Relaxed structures: P42/nmc ZrO2(100) on Pa-3 RuTe2(110)

3 cells of ZrO2(100) on 1 of RuTe2(110), with [011] along [001]; the film is strained by +3.0% and +0.7% in the plane and −1.5% along its normal. The learned potential PET-MAD placed the film on the substrate, for up to three pairs of terminations. DFT then relaxed up to 6 Å on each side of the interface, with the rest of the substrate held and the rest of the film rigid, and the same atoms of each slab alone.

The interface (66 O, 20 Ru, 40 Te and 33 Zr atoms), relaxed in r2SCAN+rVV10:
159
Lattice="6.4169 0 0 0 9.0749 0 0 0 56" pbc="T T F"
Te 2.891 9.025 7.042
Te 5.699 1.114 8.096
Te 0.91 3.412 8.14
Ru 3.205 2.182 8.313
Ru 3.142 6.891 8.369
Te 4.08 4.56 9.181
Te 0.74 6.814 9.214
Ru 0.025 4.544 10.428
Ru 6.405 9.067 10.424
Te 2.368 1.148 10.465
Te 4.03 7.927 10.48
Te 5.598 2.277 11.523
Te 2.407 4.547 11.548
Ru 3.208 2.269 12.693
Te 5.603 5.655 12.693
Ru 3.208 6.806 12.693
Te 0.814 7.957 12.693
Te 4.022 0 13.81
Te 0.814 2.269 13.844
Ru 0 0 14.962
Te 4.022 3.386 14.962
Ru 0 4.537 14.962
Te 2.395 5.688 14.962
Te 2.395 0 16.113
Te 5.603 6.806 16.079
Te 5.603 1.118 17.23
Ru 3.208 2.269 17.23
Te 0.814 3.42 17.23
Ru 3.208 6.806 17.23
Te 4.022 4.537 18.348
Te 0.814 6.806 18.381
Ru 0 0 19.499
Te 2.395 1.151 19.499
Ru 0 4.537 19.499
Te 4.022 7.924 19.499
Te 5.603 2.269 20.617
Te 2.395 4.537 20.65
Ru 3.208 2.269 21.768
Te 5.603 5.655 21.768
Ru 3.208 6.806 21.768
Te 0.814 7.957 21.768
Te 4.022 0 22.886
Te 0.814 2.269 22.919
Te 4.019 3.394 24.039
Ru 0.002 4.544 24.036
Te 2.398 5.688 24.037
Ru 6.416 9.073 24.037
Te 5.63 6.805 25.168
Te 2.39 9.066 25.18
Te 5.599 1.104 26.287
Ru 3.175 2.275 26.316
Te 0.749 3.465 26.309
Ru 3.242 6.798 26.301
Te 3.943 4.519 27.461
Te 0.86 6.836 27.547
Te 2.451 1.108 28.529
Ru 6.267 4.577 28.511
Te 4.104 7.873 28.544
Ru 0.006 0.109 28.565
Te 5.673 2.338 29.557
O 6.353 5.327 30.493
O 0.393 0.095 30.753
Zr 6.062 7.405 31.194
O 3.612 3.819 31.287
Zr 3.417 1.564 31.446
O 1.56 2.405 31.472
Zr 1.638 4.586 31.534
O 1.721 6.76 31.513
O 4.124 8.677 31.487
Zr 0.419 1.222 32.743
O 4.815 6.492 32.717
O 4.775 2.057 32.903
Zr 4.742 4.429 32.888
Zr 2.956 7.567 32.921
O 0.359 4.019 33.016
O 0.19 8.28 33.013
O 2.434 0.623 33.1
O 2.697 5.188 33.223
O 4.16 8.53 34.741
O 6.286 1.055 34.77
Zr 3.852 1.589 34.839
O 4.308 3.846 34.757
O 1.945 7.161 34.755
O 2.05 2.599 34.907
Zr 1.605 4.612 34.873
Zr 6.043 7.629 34.861
O 6.247 5.608 34.989
O 2.579 0.675 36.563
Zr 0.704 1.62 36.562
O 4.732 2.191 36.562
O 0.44 3.7 36.563
Zr 4.982 4.645 36.562
O 2.593 5.216 36.562
O 4.718 6.725 36.563
Zr 2.843 7.67 36.562
O 0.454 8.241 36.562
O 6.27 1.021 38.334
Zr 3.878 1.599 38.334
O 2.003 2.542 38.334
O 4.131 4.046 38.334
Zr 1.739 4.624 38.334
O 6.281 5.567 38.334
O 1.992 7.071 38.334
Zr 6.017 7.649 38.334
O 4.142 8.592 38.334
O 2.579 0.675 40.105
Zr 0.704 1.62 40.104
O 4.732 2.191 40.104
O 0.44 3.7 40.105
Zr 4.982 4.645 40.104
O 2.593 5.216 40.104
O 4.718 6.725 40.105
Zr 2.843 7.67 40.104
O 0.454 8.241 40.104
O 6.27 1.021 41.876
Zr 3.878 1.599 41.876
O 2.003 2.542 41.877
O 4.131 4.046 41.876
Zr 1.739 4.624 41.876
O 6.281 5.567 41.877
O 1.992 7.071 41.876
Zr 6.017 7.649 41.876
O 4.142 8.592 41.877
O 2.579 0.675 43.648
Zr 0.704 1.62 43.647
O 4.732 2.191 43.647
O 0.44 3.7 43.648
Zr 4.982 4.645 43.647
O 2.593 5.216 43.647
O 4.718 6.725 43.648
Zr 2.843 7.67 43.647
O 0.454 8.241 43.647
Zr 3.823 1.567 45.304
O 2.029 2.561 45.284
Zr 1.684 4.592 45.304
O 6.307 5.586 45.284
Zr 5.962 7.617 45.304
O 4.168 8.611 45.284
O 6.296 1.017 45.455
O 4.157 4.042 45.455
O 2.019 7.067 45.455
O 2.389 0.54 47.229
O 4.575 2.076 47.201
O 0.25 3.565 47.229
O 2.436 5.101 47.201
O 4.528 6.59 47.229
O 0.297 8.126 47.201
Zr 0.352 1.366 47.486
Zr 4.63 4.391 47.486
Zr 2.491 7.416 47.486
Zr 3.51 1.335 48.719
Zr 1.371 4.36 48.719
Zr 5.649 7.385 48.719
O 5.682 0.588 48.999
O 1.544 2.211 49.036
O 3.543 3.613 48.999
O 5.822 5.236 49.036
O 1.404 6.638 48.999
O 3.683 8.261 49.036

The strained slab of P42/nmc ZrO2(100) alone (66 O and 33 Zr atoms), relaxed in r2SCAN+rVV10:
99
Lattice="6.4169 0 0 0 9.0749 0 0 0 32" pbc="T T F"
O 5.693 0.607 7.124
O 1.557 2.222 7.086
O 3.554 3.632 7.124
O 5.835 5.247 7.086
O 1.415 6.657 7.124
O 3.696 8.272 7.086
Zr 3.538 1.353 7.395
Zr 1.399 4.378 7.395
Zr 5.677 7.403 7.395
Zr 0.376 1.386 8.631
Zr 4.654 4.411 8.631
Zr 2.515 7.436 8.631
O 2.428 0.57 8.897
O 4.612 2.111 8.902
O 0.289 3.595 8.897
O 2.473 5.136 8.902
O 4.567 6.619 8.897
O 0.334 8.161 8.902
O 6.303 1.034 10.651
O 4.165 4.059 10.651
O 2.026 7.084 10.651
Zr 3.842 1.576 10.794
O 2.044 2.571 10.819
Zr 1.703 4.601 10.794
O 6.322 5.596 10.819
Zr 5.981 7.627 10.794
O 4.183 8.621 10.819
O 2.596 0.691 12.457
Zr 0.722 1.636 12.457
O 4.75 2.208 12.456
O 0.457 3.716 12.457
Zr 5 4.661 12.457
O 2.611 5.233 12.456
O 4.735 6.741 12.457
Zr 2.861 7.686 12.457
O 0.472 8.258 12.456
O 6.288 1.038 14.228
Zr 3.896 1.615 14.228
O 2.021 2.558 14.229
O 4.149 4.063 14.228
Zr 1.757 4.64 14.228
O 6.299 5.583 14.229
O 2.01 7.088 14.228
Zr 6.035 7.665 14.228
O 4.16 8.608 14.229
O 2.596 0.691 16
Zr 0.722 1.636 15.999
O 4.75 2.208 15.999
O 0.457 3.716 16
Zr 5 4.661 15.999
O 2.611 5.233 15.999
O 4.735 6.741 16
Zr 2.861 7.686 15.999
O 0.472 8.258 15.999
O 6.288 1.038 17.771
Zr 3.896 1.615 17.771
O 2.021 2.558 17.771
O 4.149 4.063 17.771
Zr 1.757 4.64 17.771
O 6.299 5.583 17.771
O 2.01 7.088 17.771
Zr 6.035 7.665 17.771
O 4.16 8.608 17.771
O 2.596 0.691 19.542
Zr 0.722 1.636 19.541
O 4.75 2.208 19.541
O 0.457 3.716 19.542
Zr 5 4.661 19.541
O 2.611 5.233 19.541
O 4.735 6.741 19.542
Zr 2.861 7.686 19.541
O 0.472 8.258 19.541
Zr 3.841 1.583 21.198
O 2.047 2.578 21.179
Zr 1.702 4.609 21.198
O 6.325 5.603 21.179
Zr 5.98 7.633 21.198
O 4.186 8.628 21.179
O 6.314 1.033 21.35
O 4.175 4.058 21.35
O 2.036 7.083 21.35
O 2.407 0.556 23.123
O 4.593 2.092 23.095
O 0.268 3.581 23.123
O 2.454 5.117 23.095
O 4.546 6.606 23.123
O 0.315 8.143 23.095
Zr 0.369 1.382 23.381
Zr 4.647 4.407 23.381
Zr 2.508 7.432 23.381
Zr 3.527 1.352 24.613
Zr 1.388 4.377 24.613
Zr 5.666 7.402 24.613
O 5.7 0.604 24.894
O 1.562 2.227 24.931
O 3.561 3.629 24.894
O 5.84 5.252 24.931
O 1.422 6.654 24.894
O 3.701 8.277 24.931
